Relaxed structures from a DFT study of an adlayer of CoCp on Al/Co-terminated CoAl(110)

They can include metastable forms and reference structures, such as a clean host or a free molecule. Learned potentials proposed many of the starting structures, and made any amorphous part.

A slab (Al56C5Co57H5), relaxed in rev-vdW-DF2 with the first 56 atoms held:
123
Lattice="13.9062 0 0 -4.6354 11.472 0 0 0 25" pbc="T T F"
Al 0 0 6
Al 6.953 0 6
Co 4.635 0.819 6
Co 11.589 0.819 6
Al 2.318 1.639 6
Al 9.271 1.639 6
Co 0 2.458 6
Co 6.953 2.458 6
Al 4.635 3.278 6
Al 11.589 3.278 6
Co 2.318 4.097 6
Co 9.271 4.097 6
Al 0 4.917 6
Al 6.953 4.917 6
Co -2.318 5.736 6
Co 4.635 5.736 6
Al 2.318 6.555 6
Al 9.271 6.555 6
Co 0 7.375 6
Co 6.953 7.375 6
Al -2.318 8.194 6
Al 4.635 8.194 6
Co 2.318 9.014 6
Co 9.271 9.014 6
Al 0 9.833 6
Al 6.953 9.833 6
Co -2.318 10.653 6
Co 4.635 10.653 6
Al 3.477 0 8.007
Al 10.43 0 8.007
Co 1.159 0.819 8.007
Co 8.112 0.819 8.007
Al 5.794 1.639 8.007
Al 12.747 1.639 8.007
Co 3.477 2.458 8.007
Co 10.43 2.458 8.007
Al 1.159 3.278 8.007
Al 8.112 3.278 8.007
Co -1.159 4.097 8.007
Co 5.794 4.097 8.007
Al 3.477 4.917 8.007
Al 10.43 4.917 8.007
Co 1.159 5.736 8.007
Co 8.112 5.736 8.007
Al -1.159 6.555 8.007
Al 5.794 6.555 8.007
Co 3.477 7.375 8.007
Co 10.43 7.375 8.007
Al 1.159 8.194 8.007
Al 8.112 8.194 8.007
Co -1.159 9.014 8.007
Co 5.794 9.014 8.007
Al -3.477 9.833 8.007
Al 3.477 9.833 8.007
Co 1.159 10.653 8.007
Co 8.112 10.653 8.007
Al 6.953 -0.001 10.011
Co 4.636 0.819 9.99
Co 11.589 0.819 9.997
Al 2.318 1.639 10.011
Al 9.272 1.64 10.015
Co -0.001 2.457 9.995
Co 6.956 2.456 9.992
Al 4.635 3.278 10.017
Al 11.588 3.277 10.017
Co 2.31 4.111 10.011
Co 9.273 4.098 9.996
Al -0.011 4.909 9.992
Al 6.953 4.915 10.013
Co -2.319 5.737 9.995
Co 4.626 5.747 10.011
Al 2.318 6.555 10.018
Al 9.271 6.555 10.015
Co 0.01 7.364 10.011
Co 6.955 7.374 9.995
Al -2.317 8.195 10.012
Al 4.646 8.202 9.991
Co 2.325 9 10.011
Co 9.268 9.013 9.996
Al 0.001 9.833 10.017
Al 6.954 9.834 10.017
Co -2.321 10.655 9.992
Co 4.636 10.654 9.995
Al -4.636 11.471 10.015
Co 1.161 0.816 11.938
Co 8.11 0.822 11.938
Co 3.473 2.448 11.933
Co 10.431 2.457 11.94
Co -1.14 4.111 11.93
Co 5.803 4.096 11.934
Co 8.117 5.732 11.939
Co 10.425 7.379 11.939
Co -1.168 9.015 11.933
Co 5.775 9 11.93
Co 1.163 10.662 11.933
Co 8.111 10.654 11.94
Co 1.155 5.733 11.975
Co 3.482 7.377 11.974
Al 5.792 1.642 12.13
Al 12.751 1.643 12.129
Al 1.167 3.262 12.126
Al 8.114 3.276 12.133
Al 10.436 4.917 12.129
Al 5.807 6.541 12.126
Al -1.17 6.571 12.125
Al 8.106 8.194 12.129
Al -3.478 9.835 12.133
Al 3.467 9.848 12.126
Al -1.156 11.468 12.13
Al 5.791 11.467 12.128
Al 3.502 4.88 12.189
Al 1.134 8.23 12.191
Co 2.32 6.559 13.748
H 2.308 4.265 15.42
C 2.303 5.352 15.437
H 0.116 5.853 15.416
H 4.499 5.853 15.426
C 1.15 6.188 15.434
C 3.467 6.196 15.44
C 1.598 7.548 15.416
C 3.031 7.552 15.438
H 0.96 8.429 15.387
H 3.67 8.431 15.424

A slab (Al56C5Co57H5, net moment 0.2 μB), relaxed in rev-vdW-DF2 with the first 56 atoms held:
123
Lattice="13.9062 0 0 -4.6354 11.472 0 0 0 25" pbc="T T F"
Al 0 0 6
Al 6.953 0 6
Co 4.635 0.819 6
Co 11.589 0.819 6
Al 2.318 1.639 6
Al 9.271 1.639 6
Co 0 2.458 6
Co 6.953 2.458 6
Al 4.635 3.278 6
Al 11.589 3.278 6
Co 2.318 4.097 6
Co 9.271 4.097 6
Al 0 4.917 6
Al 6.953 4.917 6
Co -2.318 5.736 6
Co 4.635 5.736 6
Al 2.318 6.555 6
Al 9.271 6.555 6
Co 0 7.375 6
Co 6.953 7.375 6
Al -2.318 8.194 6
Al 4.635 8.194 6
Co 2.318 9.014 6
Co 9.271 9.014 6
Al 0 9.833 6
Al 6.953 9.833 6
Co -2.318 10.653 6
Co 4.635 10.653 6
Al 3.477 0 8.007
Al 10.43 0 8.007
Co 1.159 0.819 8.007
Co 8.112 0.819 8.007
Al 5.794 1.639 8.007
Al 12.747 1.639 8.007
Co 3.477 2.458 8.007
Co 10.43 2.458 8.007
Al 1.159 3.278 8.007
Al 8.112 3.278 8.007
Co -1.159 4.097 8.007
Co 5.794 4.097 8.007
Al 3.477 4.917 8.007
Al 10.43 4.917 8.007
Co 1.159 5.736 8.007
Co 8.112 5.736 8.007
Al -1.159 6.555 8.007
Al 5.794 6.555 8.007
Co 3.477 7.375 8.007
Co 10.43 7.375 8.007
Al 1.159 8.194 8.007
Al 8.112 8.194 8.007
Co -1.159 9.014 8.007
Co 5.794 9.014 8.007
Al -3.477 9.833 8.007
Al 3.477 9.833 8.007
Co 1.159 10.653 8.007
Co 8.112 10.653 8.007
Al 0.001 0.001 10.015
Al 6.954 0.001 10.011
Co 4.635 0.818 9.995
Co 11.591 0.818 9.993
Al 2.317 1.638 10.017
Al 9.27 1.639 10.017
Co 0.003 2.459 9.996
Co 6.944 2.472 10.01
Al 4.623 3.269 9.989
Al 11.588 3.277 10.012
Co 2.316 4.098 9.995
Co 9.262 4.107 10.011
Al 0 4.917 10.015
Al 6.955 4.917 10.017
Co -2.316 5.735 9.995
Co 4.645 5.724 10.01
Al 2.318 6.557 10.012
Al 9.28 6.562 9.995
Co -0.002 7.374 9.996
Co 6.96 7.362 10.011
Al -2.317 8.195 10.017
Al 4.636 8.194 10.017
Co 2.315 9.016 9.992
Co 9.272 9.015 9.995
Al -0.001 9.832 10.015
Al 6.953 9.833 10.011
Co -2.318 10.653 9.997
Co 4.636 10.652 9.99
Co 1.161 0.819 11.94
Co 8.108 0.81 11.933
Co 3.495 2.472 11.93
Co 10.439 2.458 11.934
Co -1.154 4.093 11.939
Co 1.156 5.741 11.939
Co 3.467 7.376 11.933
Co 10.413 7.363 11.931
Co -1.16 9.015 11.94
Co 5.8 9.024 11.933
Co 1.162 10.651 11.938
Co 8.11 10.656 11.938
Co 5.787 4.092 11.969
Co 8.113 5.735 11.979
Al 3.48 0.005 12.129
Al 10.427 0.004 12.13
Al 5.804 1.625 12.127
Al 12.75 1.637 12.133
Al 1.165 3.279 12.129
Al 3.466 4.932 12.126
Al 10.442 4.904 12.124
Al -1.164 6.555 12.129
Al 1.157 8.197 12.133
Al 8.105 8.209 12.125
Al -3.479 9.829 12.128
Al 3.48 9.83 12.13
Al 8.137 3.241 12.189
Al 5.77 6.592 12.189
Co 6.917 4.892 13.75
H 8.847 3.622 15.394
C 7.951 4.239 15.421
C 7.915 5.666 15.414
C 6.543 6.063 15.414
H 8.775 6.33 15.377
H 6.174 7.087 15.382
H 6.298 2.709 15.458
C 6.599 3.754 15.456
H 4.643 4.854 15.454
C 5.73 4.88 15.454

A slab (Al56C5Co57H5, net moment 1.7 μB), relaxed in rev-vdW-DF2 with the first 56 atoms held:
123
Lattice="13.9062 0 0 -4.6354 11.472 0 0 0 25" pbc="T T F"
Al 0 0 6
Al 6.953 0 6
Co 4.635 0.819 6
Co 11.589 0.819 6
Al 2.318 1.639 6
Al 9.271 1.639 6
Co 0 2.458 6
Co 6.953 2.458 6
Al 4.635 3.278 6
Al 11.589 3.278 6
Co 2.318 4.097 6
Co 9.271 4.097 6
Al 0 4.917 6
Al 6.953 4.917 6
Co -2.318 5.736 6
Co 4.635 5.736 6
Al 2.318 6.555 6
Al 9.271 6.555 6
Co 0 7.375 6
Co 6.953 7.375 6
Al -2.318 8.194 6
Al 4.635 8.194 6
Co 2.318 9.014 6
Co 9.271 9.014 6
Al 0 9.833 6
Al 6.953 9.833 6
Co -2.318 10.653 6
Co 4.635 10.653 6
Al 3.477 0 8.007
Al 10.43 0 8.007
Co 1.159 0.819 8.007
Co 8.112 0.819 8.007
Al 5.794 1.639 8.007
Al 12.747 1.639 8.007
Co 3.477 2.458 8.007
Co 10.43 2.458 8.007
Al 1.159 3.278 8.007
Al 8.112 3.278 8.007
Co -1.159 4.097 8.007
Co 5.794 4.097 8.007
Al 3.477 4.917 8.007
Al 10.43 4.917 8.007
Co 1.159 5.736 8.007
Co 8.112 5.736 8.007
Al -1.159 6.555 8.007
Al 5.794 6.555 8.007
Co 3.477 7.375 8.007
Co 10.43 7.375 8.007
Al 1.159 8.194 8.007
Al 8.112 8.194 8.007
Co -1.159 9.014 8.007
Co 5.794 9.014 8.007
Al -3.477 9.833 8.007
Al 3.477 9.833 8.007
Co 1.159 10.653 8.007
Co 8.112 10.653 8.007
Al 6.962 0.013 10.002
Co 4.638 0.82 9.995
Co 11.59 0.819 9.993
Al 2.319 1.635 10.015
Al 9.273 1.641 10.012
Co 0.001 2.46 9.998
Co 6.953 2.466 9.992
Al 4.633 3.278 10.015
Al 11.588 3.274 10.016
Co 2.312 4.102 9.993
Co 9.267 4.095 9.989
Al 0.002 4.916 10.03
Al 6.948 4.92 10.013
Co 4.628 5.74 9.996
Co 11.582 5.73 9.989
Al 2.315 6.553 10.03
Al 9.259 6.551 10.002
Co 0.005 7.367 9.998
Co 6.949 7.377 9.993
Al -2.318 8.194 10.031
Al 4.637 8.195 10.015
Co 2.325 9.021 9.987
Co 9.271 9.012 9.995
Al 0 9.835 10.031
Al 6.954 9.834 10.013
Co -2.309 10.639 10.012
Co 4.64 10.656 9.989
Al -4.633 11.47 10.017
Co 1.163 0.814 11.943
Co 8.114 0.84 11.935
Co 3.472 2.458 11.937
Co 10.424 2.454 11.939
Co -1.165 4.073 11.946
Co 5.79 4.111 11.937
Co 8.099 5.743 11.935
Co 3.496 7.376 11.948
Co 10.355 7.369 11.927
Co 5.792 9.021 11.938
Co 1.19 10.728 11.926
Co 8.11 10.653 11.938
Co 1.134 5.767 12.039
Co -1.138 8.98 11.99
Al 10.431 0.004 12.132
Al 12.746 1.628 12.133
Al 5.796 1.675 12.139
Al 1.169 3.276 12.112
Al 8.104 3.288 12.134
Al 3.468 4.906 12.112
Al 10.395 4.897 12.116
Al -1.297 6.529 12.076
Al 5.796 6.562 12.135
Al 8.085 8.203 12.139
Al 1.228 8.323 12.064
Al -3.476 9.825 12.127
Al 3.504 9.865 12.118
Al -1.151 11.467 12.129
Co 0.261 7.032 13.731
H -1.525 8.612 15.322
H 1.105 9.249 15.326
H -1.738 5.919 15.422
C -0.81 6.486 15.418
H 2.526 6.944 15.429
C 1.442 7.025 15.428
C -0.697 7.909 15.377
C 0.691 8.245 15.369
H 0.769 4.879 15.496
C 0.517 5.935 15.452

A slab (Al56C5Co57H5, net moment 1.7 μB), relaxed in rev-vdW-DF2 with the first 56 atoms held:
123
Lattice="13.9062 0 0 -4.6354 11.472 0 0 0 25" pbc="T T F"
Al 0 0 6
Al 6.953 0 6
Co 4.635 0.819 6
Co 11.589 0.819 6
Al 2.318 1.639 6
Al 9.271 1.639 6
Co 0 2.458 6
Co 6.953 2.458 6
Al 4.635 3.278 6
Al 11.589 3.278 6
Co 2.318 4.097 6
Co 9.271 4.097 6
Al 0 4.917 6
Al 6.953 4.917 6
Co -2.318 5.736 6
Co 4.635 5.736 6
Al 2.318 6.555 6
Al 9.271 6.555 6
Co 0 7.375 6
Co 6.953 7.375 6
Al -2.318 8.194 6
Al 4.635 8.194 6
Co 2.318 9.014 6
Co 9.271 9.014 6
Al 0 9.833 6
Al 6.953 9.833 6
Co -2.318 10.653 6
Co 4.635 10.653 6
Al 3.477 0 8.007
Al 10.43 0 8.007
Co 1.159 0.819 8.007
Co 8.112 0.819 8.007
Al 5.794 1.639 8.007
Al 12.747 1.639 8.007
Co 3.477 2.458 8.007
Co 10.43 2.458 8.007
Al 1.159 3.278 8.007
Al 8.112 3.278 8.007
Co -1.159 4.097 8.007
Co 5.794 4.097 8.007
Al 3.477 4.917 8.007
Al 10.43 4.917 8.007
Co 1.159 5.736 8.007
Co 8.112 5.736 8.007
Al -1.159 6.555 8.007
Al 5.794 6.555 8.007
Co 3.477 7.375 8.007
Co 10.43 7.375 8.007
Al 1.159 8.194 8.007
Al 8.112 8.194 8.007
Co -1.159 9.014 8.007
Co 5.794 9.014 8.007
Al -3.477 9.833 8.007
Al 3.477 9.833 8.007
Co 1.159 10.653 8.007
Co 8.112 10.653 8.007
Co 4.641 0.812 9.998
Co 11.584 0.822 9.993
Al 2.318 1.639 10.032
Al 9.272 1.64 10.014
Co 0 2.457 9.995
Co 6.96 2.465 9.988
Al 4.636 3.279 10.031
Al 11.59 3.278 10.014
Co 2.327 4.083 10.013
Co 9.275 4.101 9.988
Al 0.003 4.915 10.017
Al 6.962 4.929 10.003
Co -2.317 5.736 9.993
Co 4.638 5.737 9.995
Al 2.32 6.552 10.015
Al 9.273 6.558 10.012
Co 0.001 7.377 9.998
Co 6.953 7.382 9.992
Al -2.318 8.19 10.017
Al 4.633 8.195 10.015
Co 2.312 9.019 9.993
Co 9.267 9.012 9.989
Al 0.002 9.833 10.03
Al 6.949 9.836 10.013
Co -2.325 10.646 9.988
Co 4.629 10.656 9.996
Al 2.315 11.47 10.03
Al 9.258 11.468 10.001
Co 1.081 0.814 11.927
Co 8.133 0.821 11.946
Co 10.427 2.465 11.937
Co -1.16 4.098 11.938
Co 5.826 4.171 11.927
Co 1.163 5.73 11.943
Co 8.114 5.756 11.935
Co 3.472 7.375 11.937
Co 10.424 7.37 11.939
Co -1.165 8.99 11.947
Co 5.79 9.027 11.937
Co 8.1 10.66 11.935
Co 3.501 2.426 11.992
Co 1.135 10.686 12.04
Al 10.432 0.006 12.135
Al 12.719 1.648 12.139
Al 5.865 1.765 12.072
Al 1.161 3.269 12.129
Al 8.14 3.31 12.117
Al 3.485 4.912 12.128
Al 10.432 4.92 12.131
Al -1.16 6.545 12.133
Al 5.796 6.591 12.139
Al 1.169 8.193 12.113
Al 8.104 8.205 12.134
Al -3.512 9.813 12.116
Al 3.469 9.823 12.111
Al -1.302 11.446 12.068
Co 4.877 0.471 13.73
H 3.683 2.559 15.29
H 2.558 0.1 15.351
C 3.623 0.316 15.379
C 5.635 1.455 15.39
C 4.216 1.615 15.359
H 6.368 2.258 15.374
C 0.044 10.819 15.45
C 5.923 0.049 15.453
H -0.082 9.739 15.476
H 2.278 11.075 15.493

A slab (Al56C10Co58H10), relaxed in rev-vdW-DF2 with the first 56 atoms held:
134
Lattice="13.9062 0 0 -4.6354 11.472 0 0 0 25" pbc="T T F"
Al 0 0 6
Al 6.953 0 6
Co 4.635 0.819 6
Co 11.589 0.819 6
Al 2.318 1.639 6
Al 9.271 1.639 6
Co 0 2.458 6
Co 6.953 2.458 6
Al 4.635 3.278 6
Al 11.589 3.278 6
Co 2.318 4.097 6
Co 9.271 4.097 6
Al 0 4.917 6
Al 6.953 4.917 6
Co -2.318 5.736 6
Co 4.635 5.736 6
Al 2.318 6.555 6
Al 9.271 6.555 6
Co 0 7.375 6
Co 6.953 7.375 6
Al -2.318 8.194 6
Al 4.635 8.194 6
Co 2.318 9.014 6
Co 9.271 9.014 6
Al 0 9.833 6
Al 6.953 9.833 6
Co -2.318 10.653 6
Co 4.635 10.653 6
Al 3.477 0 8.007
Al 10.43 0 8.007
Co 1.159 0.819 8.007
Co 8.112 0.819 8.007
Al 5.794 1.639 8.007
Al 12.747 1.639 8.007
Co 3.477 2.458 8.007
Co 10.43 2.458 8.007
Al 1.159 3.278 8.007
Al 8.112 3.278 8.007
Co -1.159 4.097 8.007
Co 5.794 4.097 8.007
Al 3.477 4.917 8.007
Al 10.43 4.917 8.007
Co 1.159 5.736 8.007
Co 8.112 5.736 8.007
Al -1.159 6.555 8.007
Al 5.794 6.555 8.007
Co 3.477 7.375 8.007
Co 10.43 7.375 8.007
Al 1.159 8.194 8.007
Al 8.112 8.194 8.007
Co -1.159 9.014 8.007
Co 5.794 9.014 8.007
Al -3.477 9.833 8.007
Al 3.477 9.833 8.007
Co 1.159 10.653 8.007
Co 8.112 10.653 8.007
Co 4.636 0.819 9.992
Co 11.589 0.819 9.992
Al 2.319 1.641 10.011
Al 9.272 1.641 10.011
Co 0.002 2.455 9.994
Co 6.955 2.455 9.994
Al 4.634 3.278 10.019
Al 11.588 3.278 10.02
Co 2.312 4.111 10.013
Co 9.265 4.111 10.013
Al -0.012 4.907 9.987
Al 6.941 4.907 9.987
Co 4.625 5.747 10.011
Co 11.578 5.747 10.011
Al 2.319 6.556 10.016
Al 9.272 6.556 10.016
Co 0.011 7.362 10.011
Co 6.965 7.362 10.011
Al -2.307 8.202 9.991
Al 4.646 8.202 9.991
Co 2.323 9 10.013
Co 9.276 9 10.013
Al 0.001 9.833 10.019
Al 6.955 9.833 10.019
Co -2.319 10.656 9.993
Co 4.634 10.656 9.993
Al -4.636 11.47 10.011
Al 2.317 11.47 10.011
Co 1.16 0.82 11.939
Co 8.113 0.82 11.939
Co 3.474 2.448 11.936
Co 10.427 2.447 11.936
Co -1.131 4.111 11.927
Co 5.821 4.111 11.927
Co -1.184 9.002 11.927
Co 5.77 9.002 11.927
Co 1.163 10.664 11.935
Co 8.116 10.663 11.935
Co 1.158 5.729 11.969
Co 8.112 5.729 11.969
Co 3.474 7.377 11.976
Co 10.427 7.377 11.976
Al 5.795 1.648 12.128
Al 12.748 1.647 12.128
Al 1.171 3.263 12.13
Al 8.124 3.263 12.129
Al -1.157 6.557 12.121
Al 5.796 6.557 12.12
Al -3.486 9.849 12.127
Al 3.468 9.849 12.127
Al -1.158 11.464 12.128
Al 5.795 11.464 12.128
Al 3.507 4.882 12.191
Al 10.461 4.88 12.189
Al 1.13 8.23 12.188
Al 8.084 8.229 12.19
Co 2.288 6.538 13.755
Co 9.248 6.534 13.755
H 4.07 5.073 15.398
H 11.22 5.34 15.401
C 3.246 5.785 15.426
C 10.301 5.922 15.429
H 6.97 6.394 15.448
C 3.364 7.209 15.413
C 10.204 7.346 15.423
C 8.816 7.685 15.419
C 2.043 7.752 15.415
H 4.287 7.78 15.366
H -2.872 8.047 15.385
H 8.407 8.694 15.387
H 1.787 8.808 15.378
H 8.715 4.323 15.454
H 1.442 4.44 15.474
C 1.852 5.446 15.468
C 8.971 5.38 15.458
C 8.055 6.469 15.454
C 1.11 6.661 15.459
H 0.026 6.751 15.457

A slab (Al56C10Co58H10, net moment 6.2 μB), relaxed in rev-vdW-DF2 with the first 56 atoms held:
134
Lattice="13.9062 0 0 -4.6354 11.472 0 0 0 25" pbc="T T F"
Al 0 0 6
Al 6.953 0 6
Co 4.635 0.819 6
Co 11.589 0.819 6
Al 2.318 1.639 6
Al 9.271 1.639 6
Co 0 2.458 6
Co 6.953 2.458 6
Al 4.635 3.278 6
Al 11.589 3.278 6
Co 2.318 4.097 6
Co 9.271 4.097 6
Al 0 4.917 6
Al 6.953 4.917 6
Co -2.318 5.736 6
Co 4.635 5.736 6
Al 2.318 6.555 6
Al 9.271 6.555 6
Co 0 7.375 6
Co 6.953 7.375 6
Al -2.318 8.194 6
Al 4.635 8.194 6
Co 2.318 9.014 6
Co 9.271 9.014 6
Al 0 9.833 6
Al 6.953 9.833 6
Co -2.318 10.653 6
Co 4.635 10.653 6
Al 3.477 0 8.007
Al 10.43 0 8.007
Co 1.159 0.819 8.007
Co 8.112 0.819 8.007
Al 5.794 1.639 8.007
Al 12.747 1.639 8.007
Co 3.477 2.458 8.007
Co 10.43 2.458 8.007
Al 1.159 3.278 8.007
Al 8.112 3.278 8.007
Co -1.159 4.097 8.007
Co 5.794 4.097 8.007
Al 3.477 4.917 8.007
Al 10.43 4.917 8.007
Co 1.159 5.736 8.007
Co 8.112 5.736 8.007
Al -1.159 6.555 8.007
Al 5.794 6.555 8.007
Co 3.477 7.375 8.007
Co 10.43 7.375 8.007
Al 1.159 8.194 8.007
Al 8.112 8.194 8.007
Co -1.159 9.014 8.007
Co 5.794 9.014 8.007
Al -3.477 9.833 8.007
Al 3.477 9.833 8.007
Co 1.159 10.653 8.007
Co 8.112 10.653 8.007
Al 6.954 0 10.026
Co 4.645 0.811 10.013
Co 11.588 0.821 9.993
Al 2.318 1.639 10.01
Al 9.284 1.647 9.986
Co 6.96 2.446 10.011
Co -0.001 2.456 9.992
Al 4.637 3.278 10.015
Al 11.592 3.279 10.012
Co 2.318 4.097 9.991
Co 9.271 4.097 9.993
Al -0.001 4.916 10.015
Al 6.95 4.915 10.012
Co 4.636 5.738 9.992
Co 11.582 5.748 10.011
Al 9.258 6.548 9.986
Al 2.318 6.556 10.01
Co -0.01 7.383 10.013
Co 6.953 7.374 9.993
Al -2.318 8.194 10.026
Al 4.633 8.196 10.015
Co 2.312 9.026 10.014
Co 9.282 9.005 10.012
Al 0 9.833 9.979
Al 6.953 9.833 10.01
Co -2.312 10.641 10.014
Co 4.625 10.661 10.012
Al -4.633 11.47 10.015
Co 1.156 0.827 11.935
Co 10.418 2.445 11.927
Co 3.469 2.465 11.933
Co -1.159 4.089 11.934
Co 5.794 4.105 11.934
Co 1.166 5.73 11.933
Co 8.124 5.75 11.927
Co 3.48 7.367 11.935
Co 5.794 9.014 11.934
Co 8.112 10.652 11.934
Co 8.139 0.838 11.972
Co 10.403 7.356 11.972
Co -1.137 9.03 11.984
Co 1.137 10.637 11.984
Al 3.456 0.031 12.124
Al 12.745 1.637 12.129
Al 1.157 3.279 12.131
Al 8.103 3.303 12.117
Al 3.479 4.916 12.131
Al 10.439 4.891 12.117
Al 5.797 6.557 12.129
Al 1.18 8.164 12.124
Al 8.095 8.211 12.123
Al 5.811 11.455 12.123
Al 5.772 1.673 12.199
Al -1.136 6.521 12.2
Al 3.495 9.806 12.207
Al -3.495 9.861 12.207
Co 6.961 0.036 13.731
Co -2.326 8.159 13.731
H 8.44 1.913 15.331
H 10.116 6.269 15.331
C 6.328 1.145 15.414
C 7.756 1.071 15.396
H 5.733 2.054 15.376
H -1.082 6.153 15.379
C -1.686 7.057 15.416
C 10.792 7.117 15.396
C -1.19 8.395 15.495
C 10.408 8.491 15.462
H -0.142 8.68 15.514
H 9.389 8.873 15.451
C -2.31 9.281 15.524
C 2.296 10.387 15.524
H 4.507 10.775 15.454
H 0.133 11.009 15.511
C 3.492 11.166 15.463
C 1.184 11.283 15.493
H 2.252 9.301 15.569
H -2.276 10.368 15.568

A slab (Al56C10Co58H10, net moment 0.1 μB), relaxed in rev-vdW-DF2 with the first 56 atoms held:
134
Lattice="13.9062 0 0 -4.6354 11.472 0 0 0 25" pbc="T T F"
Al 0 0 6
Al 6.953 0 6
Co 4.635 0.819 6
Co 11.589 0.819 6
Al 2.318 1.639 6
Al 9.271 1.639 6
Co 0 2.458 6
Co 6.953 2.458 6
Al 4.635 3.278 6
Al 11.589 3.278 6
Co 2.318 4.097 6
Co 9.271 4.097 6
Al 0 4.917 6
Al 6.953 4.917 6
Co -2.318 5.736 6
Co 4.635 5.736 6
Al 2.318 6.555 6
Al 9.271 6.555 6
Co 0 7.375 6
Co 6.953 7.375 6
Al -2.318 8.194 6
Al 4.635 8.194 6
Co 2.318 9.014 6
Co 9.271 9.014 6
Al 0 9.833 6
Al 6.953 9.833 6
Co -2.318 10.653 6
Co 4.635 10.653 6
Al 3.477 0 8.007
Al 10.43 0 8.007
Co 1.159 0.819 8.007
Co 8.112 0.819 8.007
Al 5.794 1.639 8.007
Al 12.747 1.639 8.007
Co 3.477 2.458 8.007
Co 10.43 2.458 8.007
Al 1.159 3.278 8.007
Al 8.112 3.278 8.007
Co -1.159 4.097 8.007
Co 5.794 4.097 8.007
Al 3.477 4.917 8.007
Al 10.43 4.917 8.007
Co 1.159 5.736 8.007
Co 8.112 5.736 8.007
Al -1.159 6.555 8.007
Al 5.794 6.555 8.007
Co 3.477 7.375 8.007
Co 10.43 7.375 8.007
Al 1.159 8.194 8.007
Al 8.112 8.194 8.007
Co -1.159 9.014 8.007
Co 5.794 9.014 8.007
Al -3.477 9.833 8.007
Al 3.477 9.833 8.007
Co 1.159 10.653 8.007
Co 8.112 10.653 8.007
Co 4.636 0.819 9.992
Co 11.589 0.819 9.992
Al 2.319 1.641 10.011
Al 9.272 1.641 10.011
Co 0.002 2.455 9.994
Co 6.955 2.455 9.993
Al 4.634 3.278 10.019
Al 11.587 3.278 10.019
Co 2.312 4.112 10.012
Co 9.265 4.111 10.012
Al -0.013 4.907 9.986
Al 6.941 4.908 9.987
Co 4.625 5.747 10.011
Co 11.578 5.747 10.011
Al 2.319 6.557 10.016
Al 9.272 6.556 10.016
Co 0.011 7.362 10.01
Co 6.964 7.363 10.011
Al -2.307 8.202 9.991
Al 4.646 8.202 9.992
Co 2.322 9.001 10.013
Co 9.275 9 10.013
Al 0.001 9.833 10.019
Al 6.954 9.833 10.019
Co -2.32 10.656 9.993
Co 4.634 10.656 9.993
Al 2.317 11.47 10.011
Al 9.27 11.47 10.011
Co 1.159 0.82 11.939
Co 8.113 0.82 11.939
Co 3.474 2.447 11.935
Co 10.426 2.447 11.936
Co -1.131 4.112 11.927
Co 5.822 4.111 11.927
Co -1.184 9.002 11.927
Co 5.77 9.002 11.927
Co 1.163 10.663 11.936
Co 8.116 10.664 11.936
Co 1.157 5.729 11.967
Co 8.111 5.731 11.97
Co 3.472 7.377 11.978
Co 10.427 7.378 11.975
Al 5.795 1.648 12.128
Al 12.748 1.648 12.128
Al 1.171 3.263 12.129
Al 8.123 3.263 12.129
Al -1.158 6.558 12.12
Al 5.795 6.558 12.12
Al -3.486 9.849 12.128
Al 3.468 9.849 12.128
Al -1.159 11.464 12.128
Al 5.795 11.464 12.128
Al 3.507 4.881 12.189
Al 10.46 4.882 12.188
Al 1.13 8.229 12.191
Al 8.084 8.23 12.191
Co 2.29 6.528 13.754
Co 9.248 6.538 13.755
H 8.607 4.347 15.444
H 1.562 4.356 15.437
H 4.15 5.144 15.385
H 11.164 5.229 15.382
C 1.914 5.384 15.448
C 3.286 5.806 15.419
C 10.276 5.857 15.418
H 0.013 6.58 15.449
C 3.318 7.234 15.427
C 10.258 7.286 15.422
C 1.967 7.696 15.433
C 8.891 7.7 15.43
H -2.784 7.943 15.383
H 4.207 7.859 15.393
H 1.648 8.737 15.41
H 8.535 8.728 15.405
C 8.919 5.389 15.452
H 6.977 6.51 15.461
C 8.064 6.527 15.461
C 1.1 6.552 15.456
